Relaxed structures: Pnma YCuS2(100) on P-4m2 AlInAs2(100) [zincblende (110)]

5 cells of YCuS2(100) on 5 of AlInAs2(100), with [011] along [011]; the film is strained by +2.5% and −2.7% in the plane and +0.2% along its normal. The learned potential PET-MAD placed the film on the substrate, for up to three pairs of terminations. DFT then relaxed up to 6 Å on each side of the interface, with the rest of the substrate held and the rest of the film rigid, and the same atoms of each slab alone.

The interface (30 Al, 60 As, 30 Cu, 30 In, 60 S and 30 Y atoms), relaxed in r2SCAN+rVV10:
240
Lattice="4.1398 5.8982 0 -12.4194 11.7964 0 0 0 57.6" pbc="T T F"
As -2.072 4.077 6.987
As 2.068 4.077 6.987
As -10.351 9.975 6.987
As -6.212 9.975 6.987
As -2.072 9.975 6.987
In -4.142 5.458 7.642
In -0.002 5.458 7.642
In -8.281 11.357 7.642
In -4.142 11.357 7.642
In -8.281 17.255 7.642
As 0.001 1.6 9.233
Al -2.068 2.947 9.169
As -4.139 7.498 9.233
As 0.001 7.498 9.233
Al -6.208 8.846 9.169
Al -2.068 8.846 9.169
As -8.278 13.396 9.233
As -4.139 13.396 9.233
Al -10.348 14.744 9.169
Al -6.208 14.744 9.169
As -2.066 4.267 11.291
As 2.074 4.267 11.291
In -4.136 5.884 11.329
In 0.004 5.884 11.329
As -10.346 10.165 11.291
As -6.206 10.165 11.291
As -2.066 10.165 11.291
In -8.275 11.782 11.329
In -4.136 11.782 11.329
In -8.275 17.68 11.329
As 0 1.601 13.374
Al -2.07 2.949 13.374
Al 2.07 2.949 13.374
As -4.14 7.499 13.374
As 0 7.499 13.374
Al -6.21 8.847 13.374
Al -2.07 8.847 13.374
As -8.28 13.397 13.374
As -4.14 13.397 13.374
Al -6.21 14.746 13.374
In 0 0 15.444
As -2.07 4.297 15.444
As 2.07 4.297 15.444
In -4.14 5.898 15.444
In 0 5.898 15.444
As -10.35 10.195 15.444
As -6.21 10.195 15.444
As -2.07 10.195 15.444
In -8.28 11.796 15.444
In -4.14 11.796 15.444
As 0 1.601 17.514
Al -2.07 2.949 17.514
Al 2.07 2.949 17.514
As -4.14 7.499 17.514
As 0 7.499 17.514
Al -6.21 8.847 17.514
Al -2.07 8.847 17.514
As -8.28 13.397 17.514
As -4.14 13.397 17.514
Al -6.21 14.746 17.514
In 0 0 19.584
As -2.07 4.297 19.584
As 2.07 4.297 19.584
In -4.14 5.898 19.584
In 0 5.898 19.584
As -10.35 10.195 19.584
As -6.21 10.195 19.584
As -2.07 10.195 19.584
In -8.28 11.796 19.584
In -4.14 11.796 19.584
As 0 1.601 21.654
Al -2.07 2.949 21.654
Al 2.07 2.949 21.654
As -4.14 7.499 21.654
As 0 7.499 21.654
Al -6.21 8.847 21.654
Al -2.07 8.847 21.654
As -8.28 13.397 21.654
As -4.14 13.397 21.654
Al -6.21 14.746 21.654
In 0 0 23.724
As -2.07 4.297 23.724
As 2.07 4.297 23.724
In -4.14 5.898 23.724
In 0 5.898 23.724
As -10.35 10.195 23.724
As -6.21 10.195 23.724
As -2.07 10.195 23.724
In -8.28 11.796 23.724
In -4.14 11.796 23.724
Al -10.322 14.75 25.721
Al -2.074 2.906 25.787
As -4.14 7.475 25.829
As -0.021 7.469 25.807
Al -6.197 8.841 25.765
Al -2.073 8.841 25.779
As -8.316 13.338 25.796
As -4.14 13.408 25.84
Al -6.255 14.711 25.825
As 0.048 1.59 25.861
As 2.215 4.551 27.585
As -6.182 10.355 27.713
In -8.471 11.594 27.748
As -2.101 4.218 27.86
In -4.165 5.814 27.882
In -0.059 5.824 27.868
As -2.107 10.149 27.854
As -10.491 9.974 28.029
In -4.038 11.897 28.001
In -12.233 11.964 28.126
Al -10.312 14.596 29.159
As -4.071 7.736 29.73
Al -6.275 8.969 29.666
Al -2.093 2.73 29.829
As -8.572 13.052 29.91
As -0.029 7.27 29.965
Al -6.39 14.265 30.026
Al -1.876 9.031 30.093
As 0.222 1.857 30.239
As -4.053 13.355 30.229
S 2.925 5.36 31.616
S -5.981 10.291 31.61
S -4.392 6.77 31.803
S -2.519 3.507 31.945
S -7.195 14.392 32.209
Y -9.956 14.832 32.529
Y 0.944 6.711 32.61
Y -7.978 11.735 32.593
Y -6.681 7.868 32.726
Y -0.806 10.218 32.676
Cu 3.835 5.775 33.686
Cu -5.179 10.555 33.795
Cu -3.482 7.051 33.88
S -10.398 12.506 33.882
S 0.412 4.322 33.977
S -1.288 7.846 33.965
S -8.582 9.232 33.993
S -2.994 11.387 33.978
Cu -1.762 3.533 34.087
Cu -6.538 14.287 34.371
S -3.425 4.995 35.028
S 2.403 7.294 34.953
S -5.078 8.512 34.961
S -6.67 12.062 34.975
S -8.494 15.558 34.974
Cu 0.477 2.164 35.086
Cu -1.208 5.795 35.122
Cu -2.86 9.283 35.113
Cu -4.485 12.889 35.098
Cu -10.687 10.758 35.325
Y 1.807 4.949 36.279
Y -5.632 6.125 36.283
Y 0.169 8.485 36.265
Y -7.26 9.672 36.295
Y -8.966 13.208 36.264
S 1.25 2.533 37.221
S -0.406 6.072 37.221
S -2.061 9.611 37.221
S -9.513 10.79 37.221
S -3.717 13.15 37.221
S -2.474 3.123 38.452
S 3.321 5.482 38.452
S -4.13 6.662 38.452
S -5.786 10.2 38.452
S -7.442 13.739 38.452
Y -0.251 1.997 39.392
Y -1.907 5.536 39.392
Y -3.563 9.075 39.392
Y -5.218 12.614 39.392
Y -6.874 16.153 39.392
Cu 2.496 5.195 40.56
Cu -4.956 6.374 40.56
Cu 0.84 8.734 40.56
Cu -6.612 9.913 40.56
Cu -8.268 13.452 40.56
S 0.299 4.381 40.681
S -1.357 7.92 40.681
S -8.808 9.099 40.681
S -3.013 11.459 40.681
S -10.464 12.638 40.681
S -3.37 4.91 41.701
S 2.426 7.269 41.701
S -5.026 8.449 41.701
S -6.682 11.987 41.701
S -8.338 15.526 41.701
Cu 1.883 2.919 41.826
Cu 0.227 6.458 41.826
Cu -7.224 7.638 41.826
Cu -1.429 9.997 41.826
Cu -8.88 11.177 41.826
Y -1.16 3.754 42.987
Y -2.816 7.292 42.987
Y -4.472 10.831 42.987
Y -11.924 12.011 42.987
Y -6.128 14.37 42.987
S 1.061 2.625 43.933
S -0.595 6.164 43.933
S -2.251 9.703 43.933
S -9.703 10.882 43.933
S -3.907 13.242 43.933
S -2.664 3.215 45.158
S 3.132 5.574 45.158
S -4.32 6.754 45.158
S -5.976 10.293 45.158
S -7.632 13.831 45.158
Y 0.922 6.698 46.093
Y -6.529 7.878 46.093
Y -0.733 10.237 46.093
Y -8.185 11.417 46.093
Y -9.841 14.956 46.093
Cu -1.896 3.502 47.292
S 0.315 4.283 47.32
Cu 3.9 5.862 47.292
Cu -3.552 7.041 47.292
S -1.341 7.822 47.32
S -8.793 9.002 47.32
Cu -5.207 10.58 47.292
S -2.997 11.361 47.32
S -10.449 12.541 47.32
Cu -6.863 14.119 47.292
S -3.455 4.953 48.426
S 2.34 7.313 48.426
S -5.111 8.492 48.426
S -6.767 12.031 48.426
S -8.423 15.57 48.426
Cu 0.416 2.213 48.556
Cu -1.24 5.752 48.556
Cu -2.896 9.291 48.556
Cu -10.348 10.47 48.556
Cu -4.552 12.83 48.556
Y 1.604 4.862 49.575
Y -5.847 6.042 49.575
Y -0.052 8.401 49.575
Y -7.503 9.581 49.575
Y -9.159 13.12 49.575
S 1.238 2.525 50.649
S -0.418 6.063 50.649
S -2.074 9.602 50.649
S -9.525 10.782 50.649
S -3.73 13.141 50.649

The strained slab of Pnma YCuS2(100) alone (30 Cu, 60 S and 30 Y atoms), relaxed in r2SCAN+rVV10:
120
Lattice="4.1398 5.8982 0 -12.4194 11.7964 0 0 0 32" pbc="T T F"
S -2.646 3.19 6.553
S 3.149 5.549 6.553
S -4.302 6.729 6.553
S -5.958 10.268 6.554
S -7.614 13.807 6.554
Y 1.119 6.75 7.618
Y -6.333 7.93 7.618
Y -0.537 10.289 7.618
Y -7.989 11.469 7.618
Y -9.645 15.008 7.618
Cu -1.837 3.52 8.655
Cu 3.958 5.88 8.655
Cu -3.493 7.06 8.656
Cu -5.15 10.6 8.656
Cu -6.806 14.138 8.656
S 0.377 4.293 8.75
S -1.279 7.832 8.75
S -8.731 9.011 8.75
S -2.935 11.37 8.75
S -10.387 12.55 8.75
Cu 0.504 2.209 9.898
S -3.377 4.975 9.875
Cu -1.152 5.748 9.897
S 2.419 7.334 9.875
S -5.032 8.514 9.875
Cu -2.808 9.287 9.897
Cu -10.259 10.467 9.898
S -6.688 12.053 9.875
Cu -4.463 12.826 9.897
S -8.344 15.592 9.876
Y 1.8 4.917 11.099
Y -5.651 6.097 11.099
Y 0.144 8.456 11.099
Y -7.307 9.636 11.099
Y -8.963 13.174 11.099
S 1.245 2.503 12.034
S -0.411 6.041 12.034
S -2.067 9.58 12.034
S -9.518 10.76 12.034
S -3.723 13.119 12.034
S -2.48 3.092 13.264
S 3.316 5.452 13.264
S -4.136 6.631 13.264
S -5.792 10.17 13.264
S -7.447 13.709 13.264
Y -0.256 1.967 14.205
Y -1.912 5.506 14.205
Y -3.568 9.045 14.205
Y -5.224 12.584 14.205
Y -6.88 16.122 14.205
Cu 2.49 5.164 15.372
Cu -4.961 6.344 15.372
Cu 0.834 8.703 15.372
Cu -6.617 9.883 15.372
Cu -8.273 13.422 15.372
S 0.294 4.351 15.493
S -1.362 7.889 15.493
S -8.814 9.069 15.493
S -3.018 11.428 15.493
S -10.47 12.608 15.493
S -3.375 4.879 16.513
S 2.42 7.239 16.513
S -5.031 8.418 16.513
S -6.687 11.957 16.513
S -8.343 15.496 16.513
Cu 1.878 2.889 16.638
Cu 0.222 6.428 16.638
Cu -7.23 7.607 16.638
Cu -1.434 9.967 16.638
Cu -8.886 11.146 16.638
Y -1.166 3.723 17.799
Y -2.822 7.262 17.799
Y -4.478 10.801 17.799
Y -11.929 11.981 17.799
Y -6.133 14.34 17.799
S 1.056 2.595 18.745
S -0.6 6.133 18.745
S -2.256 9.673 18.745
S -9.708 10.852 18.745
S -3.912 13.211 18.745
S -2.669 3.184 19.971
S 3.126 5.544 19.971
S -4.325 6.723 19.971
S -5.981 10.262 19.971
S -7.637 13.801 19.971
Y 0.917 6.668 20.905
Y -6.535 7.848 20.905
Y -0.739 10.207 20.905
Y -8.191 11.387 20.905
Y -9.847 14.925 20.905
Cu -1.901 3.472 22.104
S 0.309 4.253 22.133
Cu 3.895 5.831 22.104
Cu -3.557 7.011 22.104
S -1.347 7.792 22.133
S -8.798 8.972 22.133
Cu -5.213 10.55 22.104
S -3.002 11.331 22.133
S -10.454 12.51 22.133
Cu -6.869 14.089 22.104
S -3.461 4.923 23.238
S 2.335 7.282 23.238
S -5.117 8.462 23.238
S -6.773 12.001 23.238
S -8.429 15.54 23.238
Cu 0.41 2.183 23.368
Cu -1.245 5.722 23.368
Cu -2.901 9.26 23.368
Cu -10.353 10.44 23.368
Cu -4.557 12.799 23.368
Y 1.599 4.832 24.388
Y -5.853 6.012 24.388
Y -0.057 8.371 24.388
Y -7.509 9.55 24.388
Y -9.165 13.09 24.388
S 1.233 2.494 25.462
S -0.423 6.033 25.462
S -2.079 9.572 25.462
S -9.531 10.752 25.462
S -3.735 13.111 25.462

The interface (30 Al, 60 As, 30 Cu, 30 In, 60 S and 30 Y atoms), relaxed in r2SCAN+rVV10:
240
Lattice="4.1398 5.8982 0 -12.4194 11.7964 0 0 0 57.6" pbc="T T F"
As -0.004 1.471 6.886
As -4.144 7.369 6.886
As -0.004 7.369 6.886
As -8.284 13.268 6.886
As -4.144 13.268 6.886
Al -2.074 2.555 7.629
Al -6.213 8.454 7.629
Al -2.074 8.454 7.629
Al -10.353 14.352 7.629
Al -6.213 14.352 7.629
In 0.002 0.035 9.117
In -4.138 5.933 9.117
In 0.002 5.933 9.117
In -8.278 11.831 9.117
In -4.138 11.831 9.117
As -2.07 4.321 9.296
As 2.07 4.321 9.296
As -10.349 10.22 9.296
As -6.209 10.22 9.296
As -2.07 10.22 9.296
As 0 1.577 11.283
Al -2.07 2.933 11.338
As -4.14 7.475 11.283
As 0 7.475 11.283
Al -6.21 8.831 11.338
Al -2.07 8.831 11.338
As -8.28 13.373 11.283
As -4.14 13.373 11.283
Al -10.35 14.729 11.338
Al -6.21 14.729 11.338
In 0 0 13.381
As -2.07 4.297 13.381
As 2.07 4.297 13.381
In -4.14 5.898 13.381
In 0 5.898 13.381
As -10.35 10.195 13.381
As -6.21 10.195 13.381
As -2.07 10.195 13.381
In -8.28 11.796 13.381
In -4.14 11.796 13.381
As 0 1.601 15.451
Al -2.07 2.949 15.451
Al 2.07 2.949 15.451
As -4.14 7.499 15.451
As 0 7.499 15.451
Al -6.21 8.847 15.451
Al -2.07 8.847 15.451
As -8.28 13.397 15.451
As -4.14 13.397 15.451
Al -6.21 14.746 15.451
In 0 0 17.521
As -2.07 4.297 17.521
As 2.07 4.297 17.521
In -4.14 5.898 17.521
In 0 5.898 17.521
As -10.35 10.195 17.521
As -6.21 10.195 17.521
As -2.07 10.195 17.521
In -8.28 11.796 17.521
In -4.14 11.796 17.521
As 0 1.601 19.591
Al -2.07 2.949 19.591
Al 2.07 2.949 19.591
As -4.14 7.499 19.591
As 0 7.499 19.591
Al -6.21 8.847 19.591
Al -2.07 8.847 19.591
As -8.28 13.397 19.591
As -4.14 13.397 19.591
Al -6.21 14.746 19.591
In 0 0 21.661
As -2.07 4.297 21.661
As 2.07 4.297 21.661
In -4.14 5.898 21.661
In 0 5.898 21.661
As -10.35 10.195 21.661
As -6.21 10.195 21.661
As -2.07 10.195 21.661
In -8.28 11.796 21.661
In -4.14 11.796 21.661
As 0 1.601 23.731
Al -2.07 2.949 23.731
Al 2.07 2.949 23.731
As -4.14 7.499 23.731
As 0 7.499 23.731
Al -6.21 8.847 23.731
Al -2.07 8.847 23.731
As -8.28 13.397 23.731
As -4.14 13.397 23.731
Al -6.21 14.746 23.731
As -2.016 4.346 25.791
As 2.054 4.257 25.838
In -4.081 5.926 25.773
In 4.116 5.863 25.777
In 0.059 5.955 25.848
As -6.293 10.18 25.751
As -2.023 10.245 25.804
In -4.183 11.735 25.77
In -8.357 11.771 25.793
As -10.394 10.115 25.859
As -4.063 7.795 27.637
Al -6.345 8.756 27.75
As -0.034 1.63 27.819
Al -2.07 2.995 27.847
Al -6.325 14.484 27.85
As 0.058 7.526 27.945
As -4.215 13.205 27.922
Al -10.341 14.707 27.944
Al -1.883 9.015 27.956
As -8.401 13.196 27.958
In -4.166 6.12 29.511
As -1.856 4.818 29.607
In 3.944 5.678 29.596
In -4.232 11.276 29.739
As -10.387 10.184 29.756
As -6.417 9.828 29.851
As 1.926 4.106 30.058
As -1.832 10.237 30.18
In -8.291 11.811 30.268
In 0.272 6.328 30.364
S -3.709 7.646 31.724
S -2.208 4.161 31.809
S -6.848 15.089 31.804
S -0.288 0.893 31.948
S -4.986 11.741 32.182
Y -5.72 9.153 32.59
Y -4.476 5.314 32.744
Y -9.242 16.077 32.663
Y 1.528 7.699 32.877
Y -7.302 12.693 32.958
Cu -1.204 4.577 33.841
Cu -2.912 8.039 33.858
Cu -6.01 15.348 33.922
S -7.958 10.22 34.012
Cu 0.53 1.064 34.056
S 1.006 5.333 34.104
S -6.358 6.712 34.092
S -0.702 8.872 34.108
S -9.665 13.709 34.051
Cu -4.377 11.778 34.343
S -2.792 5.987 34.982
S -1.076 2.541 35.094
S -4.361 9.573 35.05
S -7.689 16.674 35.062
Cu 1.189 3.275 35.215
Cu -0.576 6.778 35.238
Cu -7.903 8.204 35.193
Cu -2.201 10.397 35.227
Cu -9.638 11.64 35.21
S -5.958 13.283 35.279
Y -3.302 3.681 36.375
Y 2.517 6.042 36.378
Y -4.929 7.231 36.379
Y -6.585 10.777 36.387
Y -8.252 14.323 36.397
S 1.948 3.634 37.324
S 0.292 7.172 37.324
S -7.159 8.352 37.324
S -1.364 10.711 37.324
S -8.815 11.891 37.324
S -0.121 0.684 38.555
S -1.777 4.223 38.555
S -3.433 7.762 38.555
S -5.088 11.301 38.555
S -6.744 14.84 38.555
Y 0.447 3.098 39.495
Y -1.209 6.637 39.495
Y -2.865 10.176 39.495
Y -10.316 11.355 39.495
Y -4.521 13.714 39.495
Cu -2.602 3.936 40.663
Cu 3.193 6.295 40.663
Cu -4.258 7.475 40.663
Cu -5.914 11.014 40.663
Cu -7.57 14.553 40.663
S 0.997 5.481 40.784
S -6.455 6.661 40.784
S -0.659 9.02 40.784
S -8.111 10.2 40.784
S -9.767 13.739 40.784
S -1.016 2.471 41.804
S -2.672 6.01 41.804
S -4.328 9.549 41.804
S -5.984 13.088 41.804
S -7.64 16.627 41.804
Cu 2.581 4.02 41.929
Cu -4.871 5.2 41.929
Cu 0.925 7.559 41.929
Cu -6.527 8.739 41.929
Cu -8.183 12.277 41.929
Y -0.463 4.854 43.09
Y -2.118 8.393 43.09
Y -9.57 9.573 43.09
Y -3.774 11.932 43.09
Y -11.226 13.112 43.09
S 1.759 3.726 44.036
S 0.103 7.265 44.036
S -7.349 8.444 44.036
S -1.553 10.803 44.036
S -9.005 11.983 44.036
S -0.31 0.776 45.262
S -1.966 4.315 45.262
S -3.622 7.854 45.262
S -5.278 11.393 45.262
S -6.934 14.932 45.262
Y -4.176 5.44 46.196
Y 1.62 7.799 46.196
Y -5.832 8.979 46.196
Y -7.487 12.518 46.196
Y -9.143 16.056 46.196
Cu 0.458 1.064 47.395
Cu -1.198 4.603 47.395
S 1.013 5.384 47.424
S -6.439 6.564 47.424
Cu -2.854 8.142 47.395
S -0.643 8.923 47.424
S -8.095 10.102 47.424
Cu -4.51 11.681 47.395
S -9.751 13.641 47.424
Cu -6.166 15.22 47.395
S -1.102 2.515 48.529
S -2.758 6.054 48.529
S -4.414 9.593 48.529
S -6.069 13.132 48.529
S -7.725 16.671 48.529
Cu 1.114 3.314 48.659
Cu -0.542 6.852 48.659
Cu -7.994 8.032 48.659
Cu -2.198 10.391 48.659
Cu -9.65 11.571 48.659
Y -3.494 3.604 49.679
Y 2.302 5.963 49.679
Y -5.15 7.143 49.679
Y -6.806 10.682 49.679
Y -8.461 14.22 49.679
S 1.936 3.625 50.752
S 0.28 7.164 50.752
S -7.172 8.344 50.752
S -1.376 10.703 50.752
S -8.828 11.883 50.752
